Relaxed structures: Pn-3m Ag2O(110) on Ia-3 Sc2O3(110)

2 cells of Ag2O(110) on 1 of Sc2O3(110), with [1-1-1] along [1-1-1]; the film is strained by +4.1% and +4.1% in the plane and −8.1% along its normal. The learned potential PET-MAD placed the film on the substrate, for up to three pairs of terminations. DFT then relaxed up to 6 Å on each side of the interface, with the rest of the substrate held and the rest of the film rigid, and the same atoms of each slab alone.

The interface (56 Ag, 100 O and 48 Sc atoms), relaxed in r2SCAN+rVV10:
204
Lattice="8.5228 0 0 -2.8409 8.0354 0 0 0 53.76" pbc="T T F"
O 5.066 3.939 6.584
O 7.678 1.97 6.665
O 3.161 1.71 6.817
Sc 1.154 2.233 6.838
O 2.603 6.439 6.799
Sc 7.046 3.997 7.007
Sc 1.405 8.003 7.02
O 0.702 4.106 7.146
Sc 4.493 5.791 7.173
O -1.932 6.009 7.167
Sc 4.391 2.844 8.178
O 0.416 7.025 8.413
O 5.226 0.878 8.471
O 0.933 1.186 8.493
Sc 1.641 5.304 8.487
Sc 7.297 1.265 8.57
O 3.645 4.728 8.716
O 4.749 7.262 8.731
O 6.461 3.25 8.774
Sc -1.66 7.117 8.82
O 0.826 4.019 9.977
Sc 4.036 0.143 10.114
O 3.503 2.229 10.051
O 6.346 5.679 10.261
Sc 4.25 6.023 10.335
Sc 1.421 2.01 10.351
O 2.167 6.352 10.376
O 7.85 1.783 10.576
Sc -1.213 3.865 10.575
O -0.802 8.019 10.646
Sc 1.623 4.879 11.798
O 4.864 0.724 11.888
O 4.864 7.308 11.883
Sc 4.059 2.727 12.046
O 3.78 4.787 11.956
Sc -1.623 6.744 12.046
O 6.095 3.15 12.136
O 1.902 2.818 12.205
O -0.413 5.013 12.21
Sc 6.9 1.148 12.295
O 1.902 5.987 13.538
Sc 4.059 6.17 13.538
O -0.671 7.935 13.464
O -0.413 2.155 13.712
Sc 4.261 0 13.786
Sc -1.421 4.018 13.786
O 6.095 5.88 13.86
Sc 1.623 1.865 14.034
O 3.78 2.048 14.034
O 6.353 0.101 14.108
Sc -1.218 6.888 15.277
O 6.095 3.023 15.362
O -0.413 4.885 15.436
O 3.78 5.217 15.367
Sc 7.305 1.291 15.526
Sc 1.623 5.309 15.526
O 1.902 3.248 15.616
O 0.818 0.727 15.689
O 0.818 7.311 15.684
Sc 4.059 3.157 15.774
O 3.659 8.032 16.944
Sc 6.9 4.161 17.017
O -2.17 6.255 17.017
O 3.512 1.679 17.192
Sc 1.421 2.009 17.266
O -0.671 2.338 17.339
Sc 4.261 6.027 17.266
O 2.17 5.798 17.514
Sc 1.623 7.892 17.514
O 4.864 4.021 17.588
Sc 7.305 0.861 18.757
O 2.023 3.291 18.842
O -0.818 4.742 18.847
O 0.939 0.77 18.915
Sc 4.059 2.727 19.005
Sc -1.623 6.744 19.005
O 0.413 7.168 19.095
O 5.269 0.995 19.169
O 4.743 6.836 19.164
Sc 1.218 5.165 19.254
O 5.01 3.917 20.423
O 7.584 1.969 20.497
Sc 1.218 2.152 20.497
Sc 4.261 0 20.745
Sc -1.421 4.018 20.745
O 2.428 6.173 20.671
O 3.254 1.862 20.819
Sc 4.464 5.883 20.993
O -1.902 6.066 20.993
O 0.671 4.119 21.067
Sc 4.469 2.878 22.233
O 0.943 1.177 22.324
O 0.4 7.04 22.314
O 5.278 0.866 22.369
Sc 7.306 1.3 22.468
Sc 1.634 5.299 22.468
O 6.51 3.303 22.642
O 3.661 4.75 22.623
O 4.745 7.273 22.553
Sc -1.637 7.178 22.703
Sc 4.067 0.12 23.932
O 3.485 2.182 23.924
O 0.851 3.989 23.877
O 6.335 5.711 24.134
Sc 1.42 2.005 24.244
Sc 4.226 6.049 24.23
O 2.167 6.35 24.266
O 7.862 1.796 24.45
Sc -1.217 3.89 24.502
O -0.803 8.025 24.633
O 3.756 4.637 25.62
Sc 1.664 4.815 25.641
O 4.982 0.732 25.659
Sc -1.657 6.69 25.844
O 4.891 7.347 25.801
Sc 4.021 2.638 25.892
O 6.076 3.135 25.933
O -0.312 5.182 25.993
Sc 6.882 1.187 26.095
O 1.881 2.787 26.083
Ag 4.371 5.704 27.497
Ag 1.38 7.732 27.464
O 2.005 5.603 27.779
O 3.946 1.972 27.993
O -1.86 6.396 27.999
O 7.408 1.705 28.053
Ag 2.135 3.322 28.349
Ag 5.805 3.312 28.259
Ag -0.148 5.027 28.334
Ag 0.19 0.186 28.452
Ag 2.994 0.976 29.56
Ag 2.689 6.548 29.574
Ag -0.275 2.688 29.674
Ag 5.872 5.489 29.797
O 4.915 3.89 30.919
Ag 5.585 1.88 30.993
O -0.849 7.837 31.005
O 3.445 7.926 31.005
O 0.707 3.929 31.074
Ag 2.818 3.877 31.056
Ag -0.008 5.915 31.091
Ag 5.554 7.994 31.246
Ag 2.743 0.843 32.597
Ag -0.12 2.844 32.597
Ag 5.584 4.861 32.597
Ag 2.721 6.861 32.597
O 7.625 1.742 34.143
Ag 5.567 1.841 34.144
O 3.511 1.952 34.142
Ag 2.725 3.855 34.141
O 1.943 5.759 34.143
Ag -0.115 5.859 34.144
O 6.353 5.97 34.142
Ag 5.566 7.873 34.141
Ag 2.721 0.835 35.671
Ag -0.098 2.852 35.671
Ag 5.562 4.853 35.671
Ag 2.743 6.87 35.671
Ag 5.566 1.846 37.215
O 4.784 3.751 37.217
Ag 2.726 3.85 37.218
O 0.671 3.961 37.215
Ag -0.116 5.864 37.215
O -0.898 7.768 37.217
Ag 5.567 7.868 37.218
O 3.511 7.979 37.215
Ag 2.743 0.843 38.745
Ag -0.12 2.844 38.745
Ag 5.584 4.861 38.745
Ag 2.721 6.861 38.745
O 7.625 1.742 40.291
Ag 5.567 1.841 40.292
O 3.511 1.952 40.289
Ag 2.725 3.855 40.289
O 1.943 5.759 40.291
Ag -0.115 5.859 40.292
O 6.353 5.97 40.289
Ag 5.566 7.873 40.289
Ag 2.721 0.835 41.819
Ag -0.098 2.852 41.819
Ag 5.562 4.853 41.819
Ag 2.743 6.87 41.819
O 4.78 3.743 43.348
O -0.902 7.761 43.348
Ag 5.552 1.808 43.377
Ag 2.699 3.825 43.378
Ag -0.13 5.826 43.377
Ag 5.54 7.843 43.378
O 0.613 3.876 43.459
O 3.454 7.894 43.459
Ag 2.899 1.059 44.705
Ag 5.74 5.077 44.705
Ag -0.218 2.684 44.966
Ag 2.623 6.701 44.966
Ag 5.461 1.51 46.393
O 7.494 1.53 46.443
Ag 2.464 3.621 46.389
Ag -0.22 5.528 46.393
O 1.812 5.547 46.443
Ag 5.305 7.639 46.389
O 3.416 1.79 46.67
O 6.257 5.808 46.67
Ag 2.175 0.042 47.146
Ag 5.016 4.06 47.146

The strained slab of Pn-3m Ag2O(110) alone (56 Ag and 28 O atoms), relaxed in r2SCAN+rVV10:
84
Lattice="8.5228 0 0 -2.8409 8.0354 0 0 0 33.6" pbc="T T F"
Ag 4.088 6.089 7.015
Ag 1.556 7.875 7.018
O 1.928 5.715 7.072
O -0.559 2.199 7.254
O 3.852 1.894 7.393
O 6.206 6.257 7.396
Ag 0.085 0.272 7.582
Ag 5.932 2.162 7.58
Ag 2.679 3.685 7.607
Ag -0.238 5.744 7.608
Ag 0.076 3.103 8.931
Ag 2.809 1.029 9.005
Ag 5.732 4.987 9.007
Ag 2.382 6.355 9.212
O 3.422 7.841 10.398
Ag 5.579 1.762 10.522
O 4.91 3.733 10.482
O -0.946 7.877 10.48
Ag 5.495 7.852 10.523
Ag 2.829 3.818 10.578
O 0.749 4.063 10.636
Ag -0.171 5.945 10.577
Ag 2.748 0.851 12.052
Ag -0.115 2.852 12.052
Ag 5.589 4.869 12.052
Ag 2.726 6.869 12.052
O 7.63 1.75 13.598
Ag 5.572 1.849 13.599
O 3.517 1.96 13.597
Ag 2.73 3.863 13.596
O 1.948 5.767 13.598
Ag -0.109 5.867 13.599
O 6.358 5.978 13.597
Ag 5.571 7.881 13.596
Ag 2.726 0.843 15.126
Ag -0.093 2.86 15.126
Ag 5.567 4.861 15.126
Ag 2.748 6.878 15.126
Ag 5.571 1.854 16.67
O 4.789 3.759 16.672
Ag 2.731 3.858 16.673
O 0.676 3.969 16.671
Ag -0.111 5.872 16.67
O -0.893 7.776 16.672
Ag 5.573 7.876 16.673
O 3.517 7.987 16.671
Ag 2.748 0.851 18.2
Ag -0.115 2.852 18.2
Ag 5.589 4.869 18.2
Ag 2.726 6.869 18.2
O 7.63 1.75 19.746
Ag 5.572 1.849 19.747
O 3.517 1.96 19.745
Ag 2.73 3.863 19.744
O 1.948 5.767 19.746
Ag -0.109 5.867 19.747
O 6.358 5.978 19.745
Ag 5.571 7.881 19.744
Ag 2.726 0.843 21.274
Ag -0.093 2.86 21.274
Ag 5.567 4.861 21.274
Ag 2.748 6.878 21.274
Ag 5.557 1.816 22.833
Ag 2.704 3.833 22.833
O 4.785 3.751 22.804
Ag -0.124 5.834 22.833
O -0.897 7.769 22.804
Ag 5.545 7.851 22.833
O 0.618 3.884 22.915
O 3.459 7.902 22.915
Ag 2.905 1.067 24.16
Ag 5.745 5.085 24.16
Ag -0.213 2.692 24.421
Ag 2.628 6.709 24.421
Ag 5.467 1.518 25.849
Ag 2.469 3.629 25.845
Ag -0.215 5.536 25.849
Ag 5.31 7.647 25.845
O 7.499 1.538 25.898
O 1.818 5.555 25.898
O 3.422 1.798 26.126
O 6.263 5.816 26.126
Ag 2.18 0.05 26.601
Ag 5.021 4.068 26.601

The interface (56 Ag, 100 O and 48 Sc atoms), relaxed in r2SCAN+rVV10:
204
Lattice="8.5228 0 0 -2.8409 8.0354 0 0 0 53.76" pbc="T T F"
O 0.885 1.275 6.523
O 0.315 6.831 6.517
O 5.252 0.991 6.608
Sc 4.626 2.942 6.639
O 3.568 4.7 6.68
Sc 7.327 1.28 6.824
O 6.525 3.292 6.836
Sc 1.642 5.369 6.801
O 4.826 7.355 6.88
Sc -1.615 7.319 6.968
Sc 4.08 0.155 8.021
O 0.819 4.048 8.003
O 3.53 2.274 8.162
Sc 1.431 2.044 8.326
O 6.374 5.714 8.312
Sc 4.32 6.022 8.262
O 2.201 6.366 8.429
Sc -1.215 3.912 8.623
O 2.016 0.049 8.682
O -0.637 1.825 8.691
O 4.854 0.717 9.923
Sc 1.647 4.875 9.894
O 4.861 7.302 9.94
O 3.778 4.79 10.01
Sc 4.061 2.735 10.136
Sc -1.639 6.75 10.111
O 6.09 3.157 10.194
O 1.902 2.85 10.269
O -0.4 5.02 10.269
Sc 6.887 1.134 10.361
O -0.671 7.935 11.506
O 1.902 5.987 11.579
Sc 4.059 6.17 11.579
Sc 4.261 0 11.828
O -0.413 2.155 11.754
Sc -1.421 4.018 11.828
O 6.095 5.88 11.902
O 6.353 0.101 12.15
Sc 1.623 1.865 12.076
O 3.78 2.048 12.076
Sc -1.218 6.888 13.319
O 6.095 3.023 13.404
O 3.78 5.217 13.409
O -0.413 4.885 13.477
Sc 7.305 1.291 13.568
Sc 1.623 5.309 13.568
O 0.818 0.727 13.731
O 1.902 3.248 13.657
O 0.818 7.311 13.726
Sc 4.059 3.157 13.816
O 3.659 8.032 14.985
Sc 6.9 4.161 15.059
O -2.17 6.255 15.059
O 3.512 1.679 15.233
Sc 1.421 2.009 15.307
Sc 4.261 6.027 15.307
O -0.671 2.338 15.381
O 4.864 4.021 15.629
O 2.17 5.798 15.556
Sc 1.623 7.892 15.556
Sc 7.305 0.861 16.799
O 2.023 3.291 16.883
O -0.818 4.742 16.889
O 0.939 0.77 16.957
Sc 4.059 2.727 17.047
Sc -1.623 6.744 17.047
O 0.413 7.168 17.137
O 5.269 0.995 17.211
O 4.743 6.836 17.205
Sc 1.218 5.165 17.295
O 7.584 1.969 18.538
Sc 1.218 2.152 18.538
O 5.01 3.917 18.465
O 2.428 6.173 18.713
Sc 4.261 0 18.787
Sc -1.421 4.018 18.787
O 3.254 1.862 18.86
Sc 4.464 5.883 19.035
O -1.902 6.066 19.035
O 0.671 4.119 19.109
Sc 4.464 2.87 20.278
O 5.269 0.867 20.436
O 0.939 1.2 20.368
O 0.413 7.04 20.363
Sc 7.305 1.291 20.526
Sc 1.623 5.309 20.526
O 4.743 7.266 20.616
O 6.5 3.294 20.685
O 3.659 4.745 20.69
Sc -1.623 7.174 20.775
O 0.788 4.029 21.939
Sc 4.05 0.148 22.009
O 3.49 2.232 21.989
O 6.365 5.703 22.209
Sc 4.279 6.018 22.219
Sc 1.411 1.988 22.255
O 2.174 6.364 22.304
O 7.846 1.792 22.518
Sc -1.217 3.89 22.502
O -0.827 8.032 22.595
Sc 1.617 4.897 23.703
O 4.87 0.744 23.812
O 3.76 4.79 23.829
O 4.863 7.337 23.802
Sc 4.061 2.732 23.987
O 1.913 2.852 24.123
O 6.106 3.139 24.107
Sc -1.611 6.774 24.12
O -0.431 5.005 24.243
Sc 6.897 1.163 24.286
O 1.91 6.089 25.328
Sc 4.034 6.263 25.299
O 2.094 0.051 25.427
Sc 4.208 0.054 25.722
O -0.339 2.229 25.7
Sc 6.985 4.006 25.683
O 5.898 5.71 25.727
Sc 1.754 1.958 25.904
O 3.803 2.084 25.913
O 6.298 0.071 25.977
Ag 1.675 4.988 27.106
Ag 7.937 0.895 27.385
O 6.508 3.635 27.715
O 1.005 7.435 27.774
O 1.967 2.999 27.908
Ag 5.825 5.511 28.332
Ag 3.287 1.344 28.534
Ag 2.966 7.284 28.511
Ag -0.064 3.367 28.65
O 5.04 7.356 28.856
Ag 5.904 2.399 29.309
Ag 3.113 4.082 29.41
Ag 0.249 6.353 29.384
Ag 0.62 0.539 29.922
O 5.674 1.21 31.045
O 4.034 5.203 30.963
O -0.304 5.314 31.119
Ag 6.121 5.202 31.183
Ag 3.629 1.394 31.3
Ag 0.685 3.496 31.324
Ag 3.496 7.236 31.267
O 1.579 1.623 31.426
Ag 0.58 0.282 32.685
Ag 6.263 2.314 32.685
Ag 3.421 4.3 32.685
Ag 0.581 6.332 32.685
Ag 3.421 1.304 34.232
O 2.632 3.205 34.23
Ag 0.575 3.312 34.229
O 7.042 3.415 34.231
Ag 6.262 5.322 34.232
O 5.473 7.223 34.23
Ag 3.416 7.33 34.229
O 1.36 7.433 34.231
Ag 0.581 0.305 35.759
Ag 6.262 2.291 35.759
Ag 3.422 4.323 35.759
Ag 0.58 6.308 35.759
O 5.473 1.196 37.303
Ag 3.416 1.304 37.303
O 1.36 1.406 37.305
Ag 0.581 3.313 37.306
O -0.209 5.214 37.303
Ag 6.257 5.321 37.303
O 4.201 5.424 37.305
Ag 3.421 7.33 37.306
Ag 0.58 0.282 38.833
Ag 6.263 2.314 38.833
Ag 3.421 4.3 38.833
Ag 0.581 6.332 38.833
Ag 3.421 1.304 40.38
O 2.632 3.205 40.377
Ag 0.575 3.312 40.377
O 7.042 3.415 40.379
Ag 6.262 5.322 40.38
O 5.473 7.223 40.377
Ag 3.416 7.33 40.377
O 1.36 7.433 40.379
Ag 0.581 0.305 41.907
Ag 6.262 2.291 41.907
Ag 3.422 4.323 41.907
Ag 0.58 6.308 41.907
O 1.366 1.413 43.436
O 4.207 5.43 43.436
Ag 3.448 1.329 43.465
O 5.534 1.279 43.547
Ag 0.595 3.347 43.466
O -0.148 5.297 43.547
Ag 6.289 5.347 43.465
Ag 3.436 7.365 43.466
Ag 0.429 0.062 44.793
Ag 3.27 4.08 44.793
Ag 6.381 2.46 45.054
Ag 0.699 6.478 45.054
Ag 3.699 1.514 46.481
Ag 0.709 3.636 46.477
O 7.199 3.609 46.531
Ag 6.54 5.532 46.481
O 1.517 7.627 46.531
Ag 3.55 7.654 46.477
O 2.753 3.349 46.759
O 5.594 7.367 46.759
Ag 1.146 1.085 47.234
Ag 3.987 5.102 47.234
